Relaxed structures: amorphous SiO2/HfO2 with an oxide layer of 50% Al and 50% Th

Each slab has the added oxide between SiO2 below and HfO2 above. Learned potentials melted, quenched and relaxed it. DFT then relaxed only its middle, for up to 12 steps.

A slab (Al4Hf24O110Si24Th4), relaxed in r2SCAN:
166
Lattice="10.5 0 0 0 10.5 0 0 0 29" pbc="T T F"
O 8.751 1.072 5.268
O 0.899 1.515 5.385
O 9.747 3.645 5.476
O 7.981 8.925 5.546
O 6.188 0.344 5.746
O 3.649 1.097 5.8
O 9.071 6.394 5.752
Si 9.928 2.061 5.856
Si 7.746 10.481 5.986
O 7.373 4.471 6.125
Si 8.949 4.845 6.257
Si 2.13 1.106 6.384
Si 8.864 7.868 6.427
O 10.311 8.581 6.506
Si 5.07 1.144 6.598
O 5.533 2.681 6.765
O 1.906 10.106 6.96
Si 6.373 3.944 7.275
O 9.815 1.931 7.485
O 2.064 2.247 7.517
O 8.029 0.079 7.591
O 5.334 5.141 7.616
Si 0.784 9.171 7.643
O 9.45 4.824 7.814
O 8.181 7.773 7.912
O 4.922 0.519 8.098
O 1.421 7.861 8.329
Si 9.256 0.728 8.424
O 7.304 3.575 8.569
O 10.433 10.126 8.655
O 3.167 4.187 8.765
Si 4.35 5.271 8.885
Si 2.384 2.801 8.98
O 3.718 6.763 8.964
Si 8.462 4.565 9.068
O 7.692 5.88 9.475
Si 7.896 7.456 9.481
Si 4.623 0.877 9.636
Si 2.298 7.247 9.551
O 3.287 1.763 9.788
O 1.066 3.089 9.845
O 8.76 1.21 9.859
O 5.838 1.652 10.345
O 5.176 5.033 10.261
O 9.216 4.082 10.37
O 1.612 6.027 10.379
O 4.331 10.032 10.442
O 6.652 7.932 10.457
O 8.982 7.901 10.661
O 2.533 8.26 10.757
Si 0.052 3.505 11.008
Si 9.026 1.155 11.455
Si 3.295 9.437 11.509
Si 4.879 4.757 11.827
Si 7.72 7.96 11.783
O 9.793 10.292 11.832
Si 6.104 1.929 11.927
O 10.127 2.252 11.88
O 3.261 4.544 11.885
Si 1.932 5.463 11.882
O 2.079 10.4 11.975
O 0.619 4.531 12.124
O 7.665 1.573 12.199
O 5.733 3.455 12.267
O 4.239 8.903 12.738
O 7.221 9.204 12.671
Si 0.644 10.198 12.739
O 7.947 6.724 12.848
O 5.228 0.958 12.869
O 5.265 5.911 12.887
O 1.909 6.405 13.183
Al 5.715 9.821 13.225
O 0.549 8.809 13.562
O 0.63 0.877 13.863
Al 6.675 6.13 13.955
O 2.967 2.737 14.636
Th 10.361 5.87 14.641
Th 3.557 7.409 14.635
Al 1.23 2.325 14.716
O 0.378 3.844 14.884
O 7.308 4.753 14.883
O 6.036 7.42 14.983
O 5.776 9.998 15.002
O 2.874 9.563 15.126
O 8.902 9.897 15.373
O 3.93 5.499 15.526
Th 4.011 0.86 15.685
Th 0.53 9.559 15.701
O 5.335 3.13 15.821
Al 3.691 3.837 15.846
O 1.437 7.039 15.797
O 8.832 7.153 15.851
Hf 7.312 8.922 15.871
O 1.528 1.223 16.091
Si 6.731 3.909 16.145
O 7.686 2.809 16.848
O 3.098 3.002 17.345
O 6.516 5.02 17.414
O 3.591 7.924 17.405
O 7.272 10.361 17.497
O 10.45 5.493 17.583
O 6.947 7.78 17.638
O 3.313 0.258 17.735
O 0.019 8.075 17.714
O 10.408 0.187 17.797
O 10.403 2.679 17.814
Hf 8.878 6.861 17.939
Hf 8.715 1.477 18
O 3.41 5.507 18.016
Hf 5.122 6.684 18.002
Hf 1.754 6.778 17.972
Hf 1.641 1.592 18.11
O 5.226 2.962 19.241
Hf 10.405 4.167 19.209
Hf 3.572 9.438 19.222
Hf 3.515 3.973 19.269
Hf 6.843 4.035 19.308
Hf 6.898 9.386 19.262
Hf 10.481 9.368 19.331
O 8.518 2.915 19.432
O 5.184 8.137 19.398
O 8.714 8.244 19.435
O 1.828 8.272 19.36
O 8.626 5.495 19.53
O 1.722 3.035 19.555
O 5.249 0.106 19.739
O 1.652 0.277 19.733
O 8.64 0.274 19.712
O 5.301 5.525 19.709
O 1.466 5.588 19.677
O 3.421 4.363 21.368
O 6.922 4.364 21.366
O 10.429 4.37 21.371
O 3.423 9.615 21.363
O 6.927 9.613 21.364
O 10.421 9.62 21.366
O 3.424 1.641 21.56
O 6.926 1.64 21.56
O 10.424 1.648 21.557
O 3.424 6.89 21.562
O 6.926 6.89 21.561
O 10.426 6.896 21.559
Hf 1.672 0.529 21.846
Hf 5.174 0.527 21.847
Hf 8.676 0.528 21.849
Hf 8.676 5.779 21.85
Hf 1.674 5.777 21.854
Hf 5.174 5.777 21.851
Hf 6.925 3.112 22.949
Hf 3.425 8.363 22.948
Hf 6.926 8.363 22.949
Hf 10.425 8.366 22.95
Hf 3.423 3.112 22.951
Hf 10.425 3.114 22.952
O 1.675 4.407 23.331
O 5.173 4.405 23.324
O 8.672 4.406 23.321
O 1.673 9.658 23.318
O 5.174 9.656 23.32
O 8.673 9.656 23.324
O 1.672 1.964 23.375
O 5.175 1.964 23.374
O 8.676 1.964 23.377
O 1.675 7.217 23.378
O 5.175 7.215 23.374
O 8.676 7.215 23.377

A slab (Al4Hf24O110Si24Th4), relaxed in r2SCAN:
166
Lattice="10.5 0 0 0 10.5 0 0 0 30" pbc="T T F"
O 8.5 3.417 5.28
O 6.526 1.433 5.799
Si 7.221 2.867 6.2
O 3.839 0.305 6.368
O 5.876 3.805 6.413
Si 9.366 3.855 6.67
Si 5.399 0.698 6.765
O 9.153 5.465 6.822
O 0.466 3.497 6.89
O 6.089 9.77 7.033
O 1.533 9.385 7.22
Si 2.679 0.043 7.516
O 3.312 3.668 7.513
O 8.234 2.994 7.552
O 7.688 7.738 7.61
O 1.906 1.447 7.748
Si 4.943 3.433 7.724
Si 1.785 3.06 7.815
Si 8.811 6.591 7.943
O 5.182 1.82 7.955
O 10.291 7.312 8.135
Si 6.584 8.789 8.2
Si 1.046 8.331 8.398
O 2.461 7.602 8.842
O 5.242 8.067 8.823
O 5.672 4.279 8.903
O 3.459 9.999 8.862
O 8.081 5.749 9.141
O 7.314 9.8 9.249
O 1.367 3.552 9.311
Si 3.756 8.474 9.394
O 0.505 9.265 9.612
Si 6.971 4.756 9.784
O 7.741 3.431 10.325
Si 7.558 9.798 10.832
Si 1.7 3.432 10.907
O 6.342 5.616 11.015
O 0.43 7.178 11.017
O 3.82 8.465 10.995
Si 10.377 8.673 11.007
O 8.76 8.754 11.034
O 7.935 0.82 11.251
O 3.25 2.937 11.252
Si 7.547 2.372 11.525
O 1.431 4.866 11.525
O 0.623 2.378 11.559
O 6.28 9.26 11.665
O 5.952 2.401 11.854
Si 0.796 6.172 12.249
Si 4.884 8.631 12.192
Si 4.485 2.949 12.331
O 0.236 9.422 12.406
Si 5.813 5.702 12.525
O 8.627 2.852 12.686
O 4.742 4.488 12.782
Si 10.261 2.481 12.932
O 5.098 7.159 12.852
O 9.913 5.948 13.039
O 1.944 6.792 13.166
O 4.284 9.691 13.264
O 4.116 1.892 13.532
O 10.203 1.075 13.699
O 6.955 5.686 13.657
Si 10.149 10.002 13.787
O 0.322 3.537 13.965
Si 4.49 0.472 14.213
O 8.641 9.565 14.312
O 6.087 0.522 14.683
Th 9.178 4.831 14.789
Al 2.283 6.68 14.835
O 0.697 9.524 14.966
O 3.598 5.611 15.28
Si 7.299 9.959 15.29
O 3.267 0.315 15.416
O 2.968 8.21 15.388
O 6.55 8.577 15.567
O 6.966 4.182 15.728
Th 6.021 6.368 15.68
O 0.669 6.545 15.668
Si 2.189 9.536 15.732
O 8.373 6.545 16.316
O 7.932 0.298 16.517
O 4.245 2.943 16.464
O 9.548 3.402 16.543
Al 3.517 4.532 16.654
Th 10.005 7.921 16.797
Th 6.68 2.377 16.852
Al 3.442 1.532 17.089
O 1.614 9.547 17.249
O 5.071 0.684 17.32
O 1.661 1.762 17.266
Al 0.598 3.174 17.314
O 1.833 4.529 17.286
O 4.986 5.319 17.376
O 10.345 6.398 18.77
O 9.951 8.994 18.845
O 6.966 3.871 18.907
O 3.368 1.253 18.954
O 7.015 1.299 18.976
O 0 3.774 19.002
Hf 1.661 0.093 19.097
O 10.3 1.035 19.095
O 6.932 6.412 19.055
O 3.34 6.464 19.08
O 6.877 9.239 19.074
O 3.494 9.288 19.119
O 3.471 3.968 19.194
Hf 5.173 0.005 19.257
Hf 1.71 5.224 19.33
Hf 8.613 5.274 19.328
Hf 8.564 0.016 19.432
Hf 5.121 5.33 19.388
Hf 3.355 7.911 20.538
Hf 10.362 7.862 20.541
Hf 10.411 2.51 20.608
Hf 3.406 2.59 20.604
Hf 6.909 2.646 20.584
Hf 6.859 7.878 20.573
O 1.667 1.491 20.735
O 5.17 1.493 20.7
O 1.539 6.756 20.748
O 8.683 6.71 20.774
O 5.119 6.795 20.809
O 1.493 9.31 20.812
O 8.612 1.479 20.906
O 1.623 4.028 21.022
O 5.259 4.026 21.03
O 8.654 4.046 20.954
O 5.185 9.275 21.045
O 8.643 9.275 21.044
O 3.392 2.892 22.687
O 6.889 2.896 22.689
O 10.395 2.9 22.685
O 3.394 8.144 22.678
O 6.893 8.148 22.682
O 10.393 8.15 22.686
O 3.395 0.171 22.88
O 6.896 0.175 22.875
O 10.395 0.176 22.872
O 3.393 5.418 22.874
O 6.895 5.423 22.877
O 10.392 5.427 22.883
Hf 1.64 4.308 23.169
Hf 5.143 4.303 23.168
Hf 8.644 4.31 23.17
Hf 1.644 9.558 23.164
Hf 5.145 9.557 23.164
Hf 8.645 9.559 23.165
Hf 3.394 1.641 24.271
Hf 6.895 1.641 24.27
Hf 10.395 1.643 24.267
Hf 3.395 6.891 24.262
Hf 6.895 6.894 24.265
Hf 10.394 6.897 24.271
O 1.64 2.935 24.643
O 5.139 2.936 24.647
O 8.646 2.935 24.64
O 1.646 8.187 24.637
O 5.143 8.186 24.636
O 8.643 8.188 24.638
O 1.643 0.493 24.693
O 5.147 0.494 24.692
O 8.645 0.493 24.693
O 1.646 5.746 24.694
O 5.144 5.745 24.688
O 8.642 5.747 24.699

A slab (Al4Hf24O110Si24Th4), relaxed in r2SCAN:
166
Lattice="10.5 0 0 0 10.5 0 0 0 29" pbc="T T F"
O 8.848 3.365 5.237
O 1.021 2.878 5.257
O 9.662 0.844 5.387
O 3.728 3.622 5.422
O 1.872 5.429 5.444
O 8.934 8.699 5.384
O 8.555 5.945 5.466
O 5.6 1.878 5.725
O 6.349 4.383 5.718
Si 10.038 2.383 5.777
Si 2.183 3.877 5.852
Si 7.954 4.515 5.983
O 3.03 7.819 6.071
Si 8.817 10.15 6.119
Si 5.149 3.364 6.17
Si 9.135 7.288 6.186
O 4.617 9.996 6.239
O 7.244 10.468 6.236
Si 1.817 6.752 6.399
O 0.26 7.228 6.363
Si 5.798 0.552 6.615
Si 4.233 8.568 6.906
O 5.679 7.827 7.101
O 10.024 2.492 7.404
O 2.139 3.711 7.473
O 8.223 7.359 7.545
O 8.171 4.303 7.598
O 9.385 9.998 7.62
O 4.959 3.397 7.798
O 2.187 6.271 7.91
O 5.723 0.973 8.197
Si 9.48 3.697 8.346
Si 6.803 7.678 8.27
O 0.044 4.913 8.449
O 3.749 8.803 8.42
O 1.15 9.013 8.418
Si 1.66 4.864 8.505
Si 10.202 9.527 8.901
Si 5.354 2.353 9.002
O 6.926 9.155 8.968
Si 2.437 8.761 9.386
O 6.61 6.647 9.493
O 0.027 0.487 9.576
O 9.24 2.918 9.782
O 6.486 3.028 9.906
O 2.205 4.528 9.97
O 9.301 8.716 9.96
O 4.151 1.969 10.06
O 2.322 7.385 10.272
Si 7.858 9.462 10.268
Si 9.567 1.417 10.458
O 8.135 0.53 10.588
O 2.361 9.864 10.592
Si 6.312 7.237 10.982
O 4.749 7.51 11.043
O 7.114 8.593 11.423
Si 2.143 4.425 11.582
Si 3.278 7.166 11.564
Si 4.02 1.986 11.684
O 10.218 1.664 11.875
Th 7.056 3.691 11.958
O 6.685 6.087 12.015
O 2.756 2.978 12.054
O 3.125 5.658 12.145
Si 2.647 9.877 12.194
O 3.81 0.495 12.322
O 0.72 4.519 12.259
O 5.28 2.56 12.476
O 3.018 8.344 12.657
O 1.548 10.266 13.311
O 8.491 3.124 13.357
Th 0.096 2.886 13.701
Al 6.766 6.357 13.802
O 8.462 6.74 13.808
O 6.134 4.744 14.056
O 5.566 7.329 14.611
O 10.148 4.914 14.884
Si 1.589 10.463 14.942
O 1.647 1.564 15.129
Si 9.165 6.182 15.119
O 2.085 4.054 15.151
Th 4.36 4.624 15.342
O 0.195 9.884 15.504
Al 1.196 5.548 15.681
O 10.489 7.037 15.689
O 2.839 9.758 15.753
O 2.734 6.481 15.931
Th 5.024 8.917 15.934
O 7.233 2.727 16.094
O 4.489 2.645 16.166
O 7.961 6.173 16.202
O 6.575 10.486 16.328
O 10.188 2.841 16.479
Al 0.033 8.543 16.518
Al 5.915 1.688 16.608
Hf 1.532 2.796 16.86
O 1.343 4.938 17.458
Hf 8.381 2.972 17.587
O 4.35 0.468 17.686
O 4.235 5.166 17.668
O 1.331 8.279 17.721
O 9.239 8.499 17.733
O 1.45 0.952 17.756
O 6.597 8.172 17.767
O 9.135 1.008 17.939
O 3.934 8.195 17.879
O 9.292 4.85 17.969
Hf 2.659 6.478 18.033
Hf 7.818 6.27 18.228
Hf 2.605 9.926 18.178
Hf 7.751 10.028 18.168
O 6.663 1.644 18.345
O 6.865 4.422 18.379
O 1.17 2.972 19.076
Hf 0.034 1.2 19.382
Hf 0.129 4.668 19.382
Hf 5.183 4.769 19.394
Hf 5.107 1.078 19.455
O 1.17 6.472 19.525
Hf 5.298 8.162 19.46
Hf 10.482 8.232 19.474
O 6.37 6.488 19.692
O 1.158 9.913 19.695
O 6.387 9.91 19.657
O 4.311 2.94 19.82
O 9.23 2.922 19.843
O 9.098 6.611 19.836
O 3.85 6.454 19.858
O 3.814 9.914 19.918
O 9.084 9.88 19.894
O 10.311 1.197 21.533
O 10.311 4.692 21.537
O 10.312 8.198 21.535
O 5.064 1.2 21.553
O 5.062 4.699 21.552
O 5.064 8.194 21.551
O 2.536 1.196 21.74
O 7.783 1.194 21.737
O 2.537 4.693 21.743
O 7.782 4.695 21.73
O 2.538 8.198 21.742
O 7.783 8.194 21.727
Hf 3.654 2.944 22.038
Hf 8.9 2.945 22.015
Hf 3.655 6.446 22.035
Hf 8.902 6.444 22.015
Hf 3.652 9.947 22.035
Hf 8.9 9.944 22.014
Hf 1.059 1.194 23.123
Hf 6.319 1.193 23.134
Hf 1.063 4.692 23.125
Hf 6.319 4.694 23.132
Hf 1.063 8.195 23.123
Hf 6.32 8.192 23.13
O 5.024 2.948 23.512
O 7.467 2.945 23.548
O 10.269 2.944 23.49
O 5.023 6.446 23.511
O 7.468 6.444 23.546
O 10.27 6.445 23.489
O 5.023 9.947 23.507
O 7.467 9.938 23.548
O 10.267 9.95 23.489
O 2.211 2.942 23.559
O 2.209 6.444 23.552
O 2.208 9.945 23.556

A slab (Al4Hf24O110Si24Th4), relaxed in r2SCAN:
166
Lattice="10.5 0 0 0 10.5 0 0 0 29" pbc="T T F"
O 0.058 4.29 5.197
O 0.013 8.662 5.189
O 9.067 2.102 5.305
O 8.322 10.027 5.268
O 1.52 6.485 5.439
O 8.272 7.332 5.463
O 2.578 8.879 5.528
O 6.614 1.457 5.586
O 2.605 4.09 5.562
O 8.034 4.657 5.659
Si 9.034 8.709 5.838
Si 8.101 0.973 5.941
Si 9.26 3.594 5.866
Si 1.323 4.971 5.936
Si 1.286 8.006 5.917
O 4.25 2.17 6.046
O 4.821 10.1 5.952
O 4.728 7.453 6.083
Si 5.319 1.043 6.442
O 4.949 4.838 6.384
Si 3.943 8.838 6.379
Si 3.852 3.66 6.474
Si 8.076 6.075 6.466
Si 5.199 6.271 7.089
O 6.773 6.34 7.35
O 9.481 3.463 7.483
O 9.29 6.03 7.547
O 1.049 8.034 7.53
O 9.126 8.83 7.463
O 8.233 0.871 7.564
O 1.112 4.947 7.564
O 5.707 0.946 8.032
O 3.523 3.583 8.034
O 3.565 8.89 7.958
Si 10.117 4.784 8.187
O 4.507 6.543 8.536
Si 10.39 8.672 8.465
Si 7.152 0.854 8.783
O 1.491 1.993 8.811
O 0.277 10.186 8.892
Si 3.65 7.756 9.149
Si 2.74 3.057 9.346
O 7.289 2.313 9.487
Si 0.591 1.006 9.74
O 10.113 4.785 9.743
O 2.324 7.069 9.816
O 9.91 7.893 9.795
O 7.253 10.241 9.903
O 2.191 4.404 10.037
O 9.797 1.884 10.176
O 4.412 8.36 10.435
O 3.733 2.486 10.543
Si 8.4 2.575 10.602
Si 2.188 5.795 10.843
O 8.212 4.144 11.022
O 1.313 0.461 11.098
Si 9.762 5.07 11.307
Si 9.604 7.933 11.389
O 0.767 5.825 11.625
O 8.969 6.468 11.767
Hf 7.267 10.366 11.881
O 7.954 1.796 11.982
Si 4.272 8.606 12.018
O 8.472 8.917 11.98
Si 4.108 2.952 12.106
O 3.143 5.822 12.12
O 0.42 8.583 12.086
O 5.327 9.844 12.22
O 5.171 4.217 12.258
Si 1.349 9.884 12.304
O 2.83 9.238 12.46
O 9.967 4.037 12.571
O 4.944 1.826 12.915
O 2.734 3.21 12.933
O 4.762 7.499 13.058
Al 4.625 5.71 13.176
Th 7.609 3.91 13.361
O 0.901 0.178 13.651
Al 5.164 0.336 13.713
O 6.922 0.25 13.922
Th 1.336 4.612 13.902
O 6.214 5.405 14.262
O 1.058 6.822 14.521
O 0.075 2.655 14.745
O 3.714 5.606 14.796
O 4.039 10.164 14.809
Si 0.366 1.075 14.909
O 9.406 4.979 14.893
O 7.882 2.595 15.114
Al 7.811 0.803 15.326
O 9.521 0.381 15.509
Th 2.952 7.659 15.562
O 7.874 8.505 15.597
Th 9.493 7.028 15.793
O 1.67 1.149 15.928
Al 3.192 0.359 16.101
Hf 5.519 5.474 16.213
O 5.308 7.562 16.16
Hf 9.422 3.539 16.394
O 6.484 0.458 16.528
O 1.33 4.249 16.583
O 7.528 5.16 16.663
O 5.17 3.619 16.89
O 0.842 7.392 16.991
Hf 6.672 8.869 17.089
O 2.894 9.475 17.144
O 3.863 1.449 17.311
O 3.263 6.25 17.465
O 0.025 2.236 17.667
O 8.058 2.426 17.658
Hf 6.036 2.104 17.773
Hf 1.965 2.595 17.752
O 9.7 5.133 17.793
O 8.05 7.511 18.066
O 8.267 10.033 18.18
Hf 1.208 5.845 18.261
O 5.831 6 18.386
O 4.955 8.642 18.521
Hf 7.796 5.508 18.67
Hf 9.249 1.189 18.854
Hf 3.707 10.335 18.851
Hf 4.22 6.874 19.099
O 5.512 0.724 19.244
O 1.771 3.98 19.236
O 2.202 1.172 19.268
Hf 9.302 8.646 19.314
O 6.753 3.827 19.415
O 0.028 10.205 19.439
O 10.486 7.118 19.488
O 2.349 6.662 19.843
O 7.943 1.351 20.42
O 10.383 1.984 20.582
O 2.948 9.558 20.593
O 10.152 5.093 20.804
O 7.929 6.256 20.816
O 4.512 5.47 20.932
O 8.101 9.087 20.871
O 5.417 8.844 21.013
Hf 1.306 0.294 21.213
Hf 1.02 3.639 21.177
Hf 6.004 3.952 21.198
Hf 6.446 0.19 21.28
O 5.309 2.03 21.353
Hf 0.912 6.901 21.435
O 0.454 8.87 21.549
O 2.333 2.19 21.704
Hf 6.583 7.373 21.96
Hf 9.003 1.875 22.123
O 7.637 3.37 22.245
O 1.948 5.096 22.184
Hf 8.792 5.183 22.34
Hf 3.791 9.01 22.416
O 6.514 5.446 22.647
O 2.495 7.423 22.642
Hf 9.176 9.154 22.582
O 10.324 0.425 22.734
Hf 3.802 5.683 22.747
O 7.826 0.331 22.789
Hf 3.919 1.78 22.786
O 10.1 3.563 22.766
O 9.875 6.843 22.826
O 2.597 0.072 22.946
O 5.11 0.091 22.906
O 4.88 7.396 23.18
O 4.249 3.73 23.261
O 7.643 8.132 23.353

A slab (Al4Hf24O110Si24Th4), relaxed in r2SCAN:
166
Lattice="10.5 0 0 0 10.5 0 0 0 29" pbc="T T F"
O 4.976 3.59 5.248
O 7.311 4.863 5.3
O 5.118 6.359 5.308
O 5.819 0.955 5.449
O 6.064 8.851 5.36
O 8.28 0.032 5.581
O 0.345 1.408 5.627
O 8.697 2.614 5.554
O 3.318 1.573 5.726
Si 5.746 4.946 5.764
Si 4.845 2.131 6
Si 5.002 7.804 6.038
O 3.46 8.271 5.963
Si 6.719 10.214 5.985
Si 9.296 1.217 6.13
Si 8.514 4.124 6.112
O 9.864 5.05 6.058
Si 1.825 1.175 6.304
O 1.703 10.051 6.31
O 1.164 7.209 6.515
Si 2.095 8.552 6.79
Si 0.31 5.913 7.089
O 5.679 4.941 7.397
O 5.481 2.404 7.51
O 1.847 2.175 7.592
O 7.958 3.794 7.608
O 5.318 7.782 7.638
O 6.62 9.999 7.622
O 9.252 0.925 7.76
O 1.253 4.799 7.822
Si 6.4 3.652 8.081
O 9.771 6.56 8.115
O 2.117 8.838 8.389
Si 1.799 3.466 8.571
Si 5.643 9.071 8.571
O 8.858 8.914 8.789
O 4.357 10.012 8.889
Si 8.89 0.072 9.114
O 3.319 3.586 9.224
Si 9.45 7.5 9.387
Si 2.874 9.738 9.479
O 6.052 3.771 9.64
O 2.145 0.646 9.766
O 0.843 2.934 9.799
O 7.509 0.588 9.889
O 6.192 8.531 10.007
O 10.061 0.514 10.158
Si 4.598 3.213 10.179
O 8.432 6.576 10.29
O 4.975 1.625 10.427
O 0.182 7.816 10.398
Si 0.893 1.41 10.452
O 2.958 8.829 10.733
Si 6.42 1.078 10.997
O 1.638 5.8 11.38
O 4.339 3.925 11.614
Si 6.063 8.565 11.631
Si 0.778 7.115 11.758
Si 8.341 6.519 11.909
O 1.158 1.597 12.036
O 6.916 2.26 11.973
O 6.056 10.243 11.976
O 7.361 7.774 12.27
O 4.778 7.972 12.359
Al 3.154 8.68 12.393
O 9.868 6.618 12.55
Hf 2.444 4.469 12.607
O 7.987 5.115 12.677
O 1.574 8.043 12.791
O 3.447 10.218 13.24
Th 6 3.507 13.473
O 0.664 4.131 13.507
O 3.417 5.636 13.737
O 3.476 2.897 13.793
Al 9.5 4.717 13.755
Al 5.108 10.477 13.845
Th 1.944 1.449 14.117
O 5.938 1.458 14.395
O 6.129 9.168 14.397
O 8.529 3.33 14.49
O 5.87 6.192 14.637
Si 6.32 7.718 15.043
O 9.421 5.61 15.327
O 2.638 7.655 15.517
O 4.066 0.282 15.578
Hf 3.859 6.155 15.551
O 7.859 7.709 15.614
O 1.285 10.37 15.83
O 0.824 2.418 15.995
Si 8.246 2.99 16.04
O 6.597 3.311 16.161
O 5.218 7.856 16.291
O 2.695 4.837 16.404
Si 8.522 6.441 16.367
Hf 2.886 9.344 16.362
O 8.633 1.43 16.454
Th 5.901 0.961 16.818
Hf 0.096 0.923 17.187
O 8.832 3.881 17.278
Th 0.743 4.408 17.262
O 7.294 5.985 17.433
O 9.635 6.742 17.57
O 4.5 2.659 17.693
O 4.687 5.954 17.917
O 9.924 9.478 17.888
O 4.394 9.622 17.884
O 6.943 9.679 18.032
Hf 5.978 4.141 18.128
O 1.909 8.869 18.15
Al 0.395 7.91 18.326
Hf 5.695 7.948 18.26
O 0.018 2.45 18.438
O 6.912 2.254 18.521
O 1.492 6.474 18.571
O 2.147 0.924 18.669
O 2.151 4.075 19.094
Hf 3.329 2.474 19.294
Hf 8.699 2.778 19.313
Hf 3.197 5.824 19.33
Hf 8.492 9.485 19.303
Hf 8.484 6.063 19.357
Hf 3.156 9.819 19.429
O 7.259 4.498 19.598
O 7.233 7.691 19.565
O 9.173 0.804 19.815
O 4.59 4.225 19.835
O 9.791 4.53 19.833
O 4.257 7.832 19.775
O 9.85 7.844 19.847
O 4.448 0.831 19.925
O 3.28 2.588 21.495
O 8.531 2.583 21.495
O 3.283 6.08 21.49
O 8.53 6.085 21.49
O 3.28 9.597 21.488
O 8.529 9.596 21.486
O 0.556 2.586 21.694
O 5.806 2.582 21.684
O 0.553 6.083 21.687
O 5.804 6.079 21.691
O 0.553 9.587 21.684
O 5.803 9.582 21.687
Hf 4.687 0.833 21.976
Hf 9.937 0.836 21.979
Hf 4.688 4.329 21.981
Hf 9.939 4.332 21.982
Hf 4.693 7.831 21.977
Hf 9.94 7.835 21.974
Hf 2.024 2.584 23.081
Hf 7.271 2.58 23.077
Hf 2.025 6.083 23.073
Hf 7.276 6.079 23.076
Hf 2.024 9.587 23.071
Hf 7.276 9.584 23.073
O 3.313 0.836 23.45
O 8.563 4.335 23.45
O 3.317 7.836 23.443
O 8.567 7.837 23.443
O 0.871 0.833 23.505
O 6.12 0.833 23.502
O 8.562 0.832 23.451
O 0.875 4.337 23.508
O 3.315 4.334 23.454
O 6.123 4.328 23.506
O 0.878 7.835 23.496
O 6.128 7.83 23.502
